Relaxed structures from a DFT study of N on O's site next to O on N's site in Si2N2O (Cmc21)

They can include metastable forms, forms that only their symmetry keeps from distorting, and reference structures, such as a clean host or a free molecule. Many lattices were held, and may come from another functional. Learned potentials proposed many of the starting structures, and made any amorphous part.

A supercell with the defect (64 N, 32 O and 64 Si atoms), relaxed in r2SCAN:
160
Lattice="4.4423 8.2515 -9.7118 -4.4423 -8.2515 -9.7118 -13.327 -2.7505 0" pbc="T T T"
O -2.042 -0.689 -18.642
Si -11.745 -3.569 -17.034
Si -10.444 -0.835 -17.007
Si -7.318 -0.826 -16.987
Si -1.568 -0.816 -16.978
O -13.339 -3.929 -16.856
O -8.877 -1.164 -16.7
N -2.506 -2.055 -16.256
N -1.965 0.679 -16.261
N -11.38 -2.075 -16.247
N -6.373 -2.065 -16.246
N -6.954 0.687 -16.241
Si -10.469 -4.672 -14.576
Si -7.318 -4.674 -14.569
Si -11.755 -1.924 -14.581
Si -6.019 -1.926 -14.568
Si -2.874 -1.922 -14.568
Si -10.457 0.824 -14.572
Si -7.315 0.827 -14.566
Si -1.579 0.83 -14.58
O -8.893 -4.349 -14.336
O -4.444 -1.601 -14.325
O -8.887 1.148 -14.31
O -0.006 1.15 -14.349
N -10.835 -6.181 -13.815
N -11.39 -3.43 -13.815
N -6.391 -3.435 -13.814
N -2.497 -3.43 -13.821
N -10.838 -0.681 -13.813
N -6.941 -0.685 -13.814
N -1.944 -0.681 -13.824
N -6.384 2.067 -13.817
N -2.501 2.067 -13.822
Si -10.471 -6.323 -12.142
Si -7.329 -6.333 -12.139
Si -11.761 -3.574 -12.143
Si -6.015 -3.587 -12.14
Si -2.866 -3.585 -12.141
Si -10.457 -0.83 -12.144
Si -7.309 -0.832 -12.14
Si -1.578 -0.83 -12.145
Si -6.012 1.924 -12.143
Si -2.865 1.922 -12.145
Si -1.563 4.678 -12.141
Si 1.588 4.674 -12.14
O -8.9 -6.646 -11.897
O -13.333 -3.9 -11.899
O -4.442 -3.91 -11.907
O -8.884 -1.155 -11.896
O -4.437 1.601 -11.898
O 0.014 4.373 -11.881
N -15.255 -7.563 -11.389
N -11.382 -7.57 -11.384
N -10.844 -4.817 -11.384
N -6.948 -4.826 -11.383
N -11.386 -2.065 -11.385
N -6.386 -2.076 -11.386
N -2.506 -2.069 -11.391
N -10.819 0.684 -11.383
N -6.936 0.678 -11.389
N -1.944 0.679 -11.39
N -6.378 3.43 -11.389
N -2.474 3.427 -11.391
N 1.963 6.189 -11.366
Si -16.223 -10.158 -9.686
Si -14.878 -7.428 -9.712
Si -11.752 -7.411 -9.711
Si -5.957 -7.293 -9.731
Si -10.47 -4.663 -9.712
Si -7.348 -4.67 -9.714
Si -11.759 -1.918 -9.712
Si -6.015 -1.938 -9.712
Si -2.869 -1.934 -9.713
Si -10.439 0.825 -9.713
Si -7.297 0.823 -9.714
Si -1.573 0.821 -9.715
Si -5.989 3.577 -9.719
Si -2.845 3.57 -9.718
Si -1.59 6.336 -9.708
Si 1.529 6.295 -9.727
O -13.312 -7.042 -9.475
O -8.907 -4.286 -9.482
O -4.443 -1.611 -9.463
O -8.873 1.153 -9.461
O -0.003 1.161 -9.472
O -4.412 3.886 -9.484
O -0.006 6.685 -9.448
N -4.445 -7.092 -9.285
N -15.174 -8.947 -8.973
N -11.399 -8.929 -8.954
N -10.807 -6.181 -8.955
N -7.071 -6.211 -8.975
N -6.389 -3.451 -8.96
N -11.402 -3.428 -8.954
N -2.496 -3.441 -8.96
N -10.833 -0.673 -8.954
N -6.941 -0.693 -8.962
N -1.944 -0.688 -8.96
N -6.367 2.06 -8.965
N -2.488 2.064 -8.955
N -6.87 4.819 -8.961
N -1.924 4.818 -8.961
N 1.969 4.84 -8.951
Si -10.467 -6.322 -7.274
Si -7.344 -6.32 -7.287
Si -11.764 -3.571 -7.279
Si -6.011 -3.585 -7.288
Si -2.868 -3.587 -7.288
Si -10.456 -0.828 -7.28
Si -7.31 -0.833 -7.288
Si -1.578 -0.83 -7.284
Si -6.019 1.926 -7.287
Si -2.87 1.925 -7.284
Si -1.568 4.675 -7.283
Si 1.58 4.671 -7.277
O -8.903 -6.653 -6.98
O -13.334 -3.899 -7.029
O -4.441 -3.899 -7.028
O -8.885 -1.156 -7.04
O -4.444 1.613 -7.03
O 0.009 4.347 -7.046
N -15.267 -7.575 -6.531
N -10.835 -4.81 -6.527
N -6.943 -4.822 -6.533
N -11.39 -2.061 -6.526
N -6.386 -2.074 -6.533
N -2.499 -2.073 -6.53
N -10.817 0.688 -6.53
N -6.939 0.677 -6.534
N -1.951 0.679 -6.528
N -6.414 3.428 -6.53
N -2.492 3.434 -6.53
Si -10.461 -4.669 -4.853
Si -7.313 -4.671 -4.859
Si -6.012 -1.924 -4.861
Si -2.866 -1.922 -4.858
Si -10.453 0.824 -4.851
Si -7.309 0.825 -4.86
Si -1.576 0.828 -4.856
Si -11.756 -1.922 -4.848
O -8.885 -4.344 -4.611
O -4.439 -1.601 -4.608
O -8.882 1.151 -4.611
O -0.005 1.156 -4.61
N -11.387 -3.432 -4.097
N -6.378 -3.435 -4.102
N -2.49 -3.429 -4.097
N -10.828 -0.681 -4.099
N -6.934 -0.682 -4.104
N -1.946 -0.68 -4.095
N -2.506 2.066 -4.099
Si -11.746 -3.566 -2.414
Si -10.457 -0.834 -2.419
Si -7.31 -0.824 -2.431
Si -1.56 -0.814 -2.424
O -13.324 -3.905 -2.182
O -8.878 -1.154 -2.191
N -11.375 -2.067 -1.669
N -6.379 -2.064 -1.672
N -1.984 0.667 -1.653

A supercell with the defect (128 N, 64 O and 128 Si atoms), relaxed in r2SCAN:
320
Lattice="-8.8847 -11.002 9.7118 -8.8847 11.002 -9.7118 0 -16.503 -4.8559" pbc="T T T"
Si -10.469 -6.325 -12.142
Si -7.329 -6.334 -12.139
O -8.9 -6.654 -11.895
O -8.886 -1.158 -11.891
N -11.391 -7.568 -11.385
N -6.426 -7.587 -11.366
N -10.838 -4.818 -11.386
N -6.949 -4.826 -11.383
Si -10.473 -10.168 -9.71
Si -7.355 -10.209 -9.728
Si -11.758 -7.416 -9.711
Si -5.957 -7.294 -9.733
Si -10.471 -4.664 -9.713
Si -7.345 -4.668 -9.714
Si -10.456 0.829 -9.712
Si -7.313 0.826 -9.712
O -8.907 -4.294 -9.477
O -8.884 1.16 -9.46
O -8.883 6.657 -9.46
O -8.89 -9.822 -9.45
N -10.818 -11.684 -8.96
N -6.92 -11.666 -8.951
N -11.392 -8.93 -8.955
N -10.82 -6.181 -8.957
N -7.065 -6.209 -8.974
N -11.404 -3.431 -8.958
N -6.389 -3.446 -8.959
N -10.823 -0.683 -8.959
N -6.944 -0.686 -8.959
O -6.484 -8.944 -8.929
Si -10.458 -11.831 -7.283
Si -7.308 -11.834 -7.276
Si -11.76 -9.079 -7.28
Si -6.008 -9.068 -7.266
Si -10.469 -6.326 -7.278
Si -7.343 -6.322 -7.288
Si -11.761 -3.575 -7.282
Si -6.011 -3.584 -7.287
Si -10.457 -0.829 -7.285
Si -7.313 -0.832 -7.285
Si -11.754 1.922 -7.285
Si -6.012 1.918 -7.286
Si -10.455 4.675 -7.283
Si -7.303 4.671 -7.284
O -4.452 -9.434 -7.142
O -8.88 -12.156 -7.047
O -13.327 -9.419 -7.031
O -8.903 -6.661 -6.992
O -13.329 -3.909 -7.028
O -4.442 -3.899 -7.028
O -8.885 -1.158 -7.035
O -8.877 4.365 -7.023
N -15.269 -13.072 -6.529
N -11.385 -13.069 -6.531
N -6.377 -13.067 -6.53
N -2.501 -13.072 -6.532
N -10.822 -10.318 -6.533
N -6.947 -10.308 -6.543
N -11.4 -7.567 -6.53
N -6.406 -7.573 -6.546
N -10.831 -4.814 -6.529
N -6.946 -4.821 -6.533
N -11.389 -2.065 -6.53
N -6.385 -2.071 -6.532
N -10.824 0.683 -6.531
N -6.944 0.682 -6.531
N -11.38 3.433 -6.53
N -6.381 3.432 -6.527
N -10.821 6.188 -6.528
N -6.925 6.186 -6.512
Si -16.197 -15.676 -4.855
Si -10.457 -15.676 -4.852
Si -7.314 -15.675 -4.856
Si -1.573 -15.675 -4.858
Si -14.901 -12.924 -4.854
Si -11.756 -12.926 -4.854
Si -6.01 -12.925 -4.853
Si -2.867 -12.923 -4.858
Si -16.202 -10.172 -4.858
Si -10.46 -10.173 -4.856
Si -7.315 -10.169 -4.857
Si -1.579 -10.171 -4.861
Si -14.899 -7.422 -4.856
Si -11.758 -7.421 -4.853
Si -6.019 -7.418 -4.864
Si -2.868 -7.423 -4.867
Si -10.458 -4.67 -4.855
Si -7.314 -4.67 -4.858
Si -11.756 -1.921 -4.855
Si -6.012 -1.922 -4.859
Si -10.456 0.827 -4.856
Si -7.314 0.828 -4.858
Si -11.752 3.577 -4.857
Si -5.999 3.575 -4.858
O -8.884 -15.34 -4.609
O -13.328 -12.593 -4.609
O -4.44 -12.593 -4.608
O -8.886 -9.841 -4.616
O -13.328 -7.091 -4.6
O -4.446 -7.097 -4.633
O -8.885 -4.34 -4.609
O -13.328 -1.59 -4.606
O -4.441 -1.591 -4.609
O -8.885 1.162 -4.609
O -13.321 3.91 -4.609
O -4.434 3.911 -4.606
N -15.831 -17.188 -4.098
N -10.823 -17.185 -4.1
N -6.941 -17.185 -4.105
N -1.946 -17.184 -4.104
N -15.269 -14.436 -4.101
N -11.387 -14.435 -4.102
N -6.382 -14.434 -4.104
N -2.501 -14.434 -4.104
N -15.831 -11.684 -4.102
N -10.825 -11.684 -4.104
N -6.943 -11.681 -4.109
N -1.94 -11.683 -4.103
N -15.269 -8.934 -4.103
N -11.387 -8.934 -4.103
N -6.381 -8.932 -4.11
N -2.506 -8.932 -4.102
N -15.83 -6.183 -4.103
N -10.824 -6.183 -4.102
N -6.947 -6.184 -4.107
N -1.945 -6.184 -4.102
N -15.268 -3.434 -4.103
N -11.388 -3.432 -4.101
N -6.381 -3.433 -4.104
N -2.504 -3.436 -4.104
N -10.824 -0.683 -4.102
N -6.942 -0.681 -4.103
N -11.385 2.068 -4.102
N -6.389 2.075 -4.101
Si -10.458 -17.337 -2.419
Si -7.311 -17.332 -2.429
Si -14.898 -14.588 -2.426
Si -11.752 -14.587 -2.425
Si -6.015 -14.582 -2.428
Si -2.874 -14.578 -2.43
Si -16.198 -11.833 -2.428
Si -10.458 -11.833 -2.428
Si -7.313 -11.83 -2.43
Si -1.573 -11.83 -2.429
Si -14.9 -9.082 -2.429
Si -11.755 -9.082 -2.428
Si -6.014 -9.079 -2.431
Si -2.87 -9.079 -2.429
Si -16.198 -6.33 -2.429
Si -10.457 -6.328 -2.427
Si -7.314 -6.329 -2.43
Si -1.573 -6.33 -2.43
Si -14.898 -3.58 -2.429
Si -11.755 -3.577 -2.425
Si -6.013 -3.579 -2.429
Si -2.871 -3.581 -2.43
Si -16.199 -0.83 -2.428
Si -10.456 -0.829 -2.426
Si -7.312 -0.829 -2.429
Si -1.573 -0.83 -2.43
Si -14.898 1.921 -2.427
Si -11.753 1.921 -2.427
Si -6.014 1.92 -2.427
Si -2.868 1.921 -2.431
O -8.879 -17.658 -2.187
O -13.327 -14.913 -2.185
O -4.444 -14.911 -2.183
O -8.884 -12.161 -2.186
O -13.327 -9.412 -2.18
O -4.443 -9.411 -2.183
O -8.885 -6.661 -2.182
O -13.327 -3.91 -2.178
O -4.442 -3.913 -2.178
O -8.883 -1.16 -2.18
O -13.325 1.593 -2.179
O -4.442 1.592 -2.184
N -11.376 -18.572 -1.67
N -6.378 -18.571 -1.676
N -10.814 -15.817 -1.676
N -6.938 -15.822 -1.675
N -15.271 -13.075 -1.674
N -11.39 -13.07 -1.676
N -6.381 -13.068 -1.678
N -2.505 -13.068 -1.675
N -15.83 -10.321 -1.674
N -10.822 -10.319 -1.676
N -6.947 -10.317 -1.679
N -1.941 -10.318 -1.674
N -15.268 -7.569 -1.673
N -11.388 -7.569 -1.676
N -6.382 -7.568 -1.678
N -2.503 -7.568 -1.674
N -15.828 -4.819 -1.673
N -10.824 -4.817 -1.674
N -6.946 -4.818 -1.677
N -1.939 -4.819 -1.674
N -15.27 -2.07 -1.673
N -11.388 -2.066 -1.673
N -6.38 -2.067 -1.676
N -2.504 -2.069 -1.676
N -15.828 0.681 -1.674
N -10.821 0.684 -1.674
N -6.946 0.685 -1.676
N -1.942 0.681 -1.676
Si -10.433 -21.176 -0.006
Si -7.291 -21.181 -0.004
Si -11.781 -18.411 0.025
Si -6.016 -18.421 0
Si -10.439 -15.681 0.001
Si -7.311 -15.668 -0.002
Si -14.9 -12.933 0
Si -11.755 -12.932 0.001
Si -6.013 -12.922 -0.001
Si -2.874 -12.92 -0.001
Si -10.457 -10.176 0
Si -7.314 -10.173 -0.002
Si -14.897 -7.423 -0.001
Si -11.753 -7.423 -0.001
Si -6.014 -7.423 -0.002
Si -2.87 -7.422 0
Si -16.196 -4.67 0
Si -10.458 -4.67 0.003
Si -7.314 -4.673 -0.001
Si -1.57 -4.673 -0.001
Si -14.899 -1.921 0.001
Si -11.753 -1.922 0.005
Si -6.014 -1.922 -0.001
Si -2.872 -1.922 -0.003
O -8.858 -20.867 0.234
O -4.443 -18.086 0.25
O -8.872 -15.3 0.237
O -4.444 -12.581 0.247
O -8.885 -9.842 0.249
O -4.442 -7.092 0.249
O -8.884 -4.343 0.248
O -13.328 -1.594 0.248
O -13.329 -12.602 0.25
O -13.326 -7.095 0.25
O -4.442 -1.594 0.251
N -13.33 -18.098 0.426
N -10.811 -22.692 0.749
N -10.739 -17.198 0.74
N -6.931 -22.69 0.757
N -11.315 -19.936 0.751
N -6.37 -19.937 0.752
N -6.951 -17.184 0.754
N -11.382 -14.441 0.752
N -6.37 -14.435 0.751
N -10.826 -11.687 0.752
N -6.946 -11.685 0.751
N -15.269 -8.933 0.754
N -11.387 -8.936 0.752
N -6.38 -8.935 0.751
N -2.502 -8.934 0.753
N -15.823 -6.179 0.759
N -10.822 -6.186 0.75
N -6.945 -6.185 0.751
N -1.937 -6.184 0.756
N -15.272 -3.43 0.76
N -11.388 -3.434 0.755
N -6.38 -3.435 0.75
N -2.499 -3.433 0.752
Si -10.459 -22.83 2.426
Si -7.313 -22.833 2.428
Si -11.742 -20.073 2.392
Si -6.013 -20.082 2.428
Si -10.444 -17.338 2.416
Si -7.314 -17.332 2.431
Si -11.753 -14.59 2.424
Si -6.015 -14.581 2.428
Si -10.457 -11.836 2.425
Si -7.314 -11.832 2.426
Si -11.752 -9.081 2.426
Si -6.014 -9.081 2.427
Si -10.454 -6.328 2.426
Si -7.31 -6.331 2.426
Si -14.887 -3.567 2.43
Si -11.746 -3.568 2.438
Si -6.01 -3.579 2.424
Si -2.87 -3.576 2.425
O -8.885 -23.156 2.68
O -8.875 -17.666 2.715
O -8.884 -12.162 2.675
O -13.326 -9.408 2.677
O -4.441 -9.409 2.678
O -8.881 -6.66 2.673
O -13.324 -3.911 2.669
O -4.438 -3.911 2.673
N -10.849 -21.326 3.184
N -6.944 -21.32 3.181
N -11.379 -18.578 3.178
N -6.373 -18.569 3.18
N -10.824 -15.827 3.18
N -6.944 -15.818 3.181
N -11.385 -13.074 3.179
N -6.382 -13.069 3.18
N -10.824 -10.323 3.179
N -6.945 -10.32 3.18
N -11.383 -7.571 3.179
N -6.38 -7.571 3.182
N -10.82 -4.822 3.179
N -6.929 -4.824 3.178
Si -10.458 -15.677 4.851
Si -7.316 -15.674 4.855
Si -11.755 -12.927 4.852
Si -6.015 -12.925 4.855
Si -10.455 -10.176 4.853
Si -7.312 -10.174 4.855
Si -11.742 -7.423 4.854
Si -6.009 -7.427 4.856
O -8.886 -26.35 5.103
O -8.889 -20.844 5.098
O -8.887 -15.345 5.108
O -8.884 -9.843 5.104
N -10.824 -11.688 5.607
N -6.946 -11.686 5.609
N -11.387 -8.938 5.606
N -6.378 -8.938 5.609
O -8.885 -17.661 7.533
O -8.886 -12.161 7.534
